Relaxed surfaces of Cl2Hf (R-3m)

Miller indices refer to the conventional cell with roughly a = 3.3 Å, c = 38.0 Å. A slab's termination, or an adsorbate's site, needn't be the most stable one. Unless it was free, the lattice is the bulk crystal's, which may come from another functional.

A (0001) slab (4 Cl and 2 Hf atoms), relaxed in r2SCAN+rVV10:
6
Lattice="3.2953 0 0 -1.6477 2.8538 0 0 0 24.7985" pbc="T T F"
Cl 0 0 7.392
Hf 1.648 0.951 9.123
Cl 0 0 10.853
Cl 1.648 0.951 13.945
Hf 0 0 15.675
Cl 1.648 0.951 17.407

A (0001) slab (8 Cl and 4 Hf atoms), relaxed in r2SCAN+rVV10 with the first 6 atoms held:
12
Lattice="3.2953 0 0 -1.6477 2.8538 0 0 0 37.5364" pbc="T T F"
Cl 1.648 0.951 13.87
Hf 0 0 15.584
Cl 1.648 0.951 17.299
Cl 0 1.903 20.238
Hf 0 0 21.952
Cl 0 1.903 23.667
Cl 0 0 7.392
Hf 1.648 0.951 9.123
Cl 0 0 10.853
Cl 0 0 26.683
Hf 0 1.903 28.413
Cl 0 0 30.144
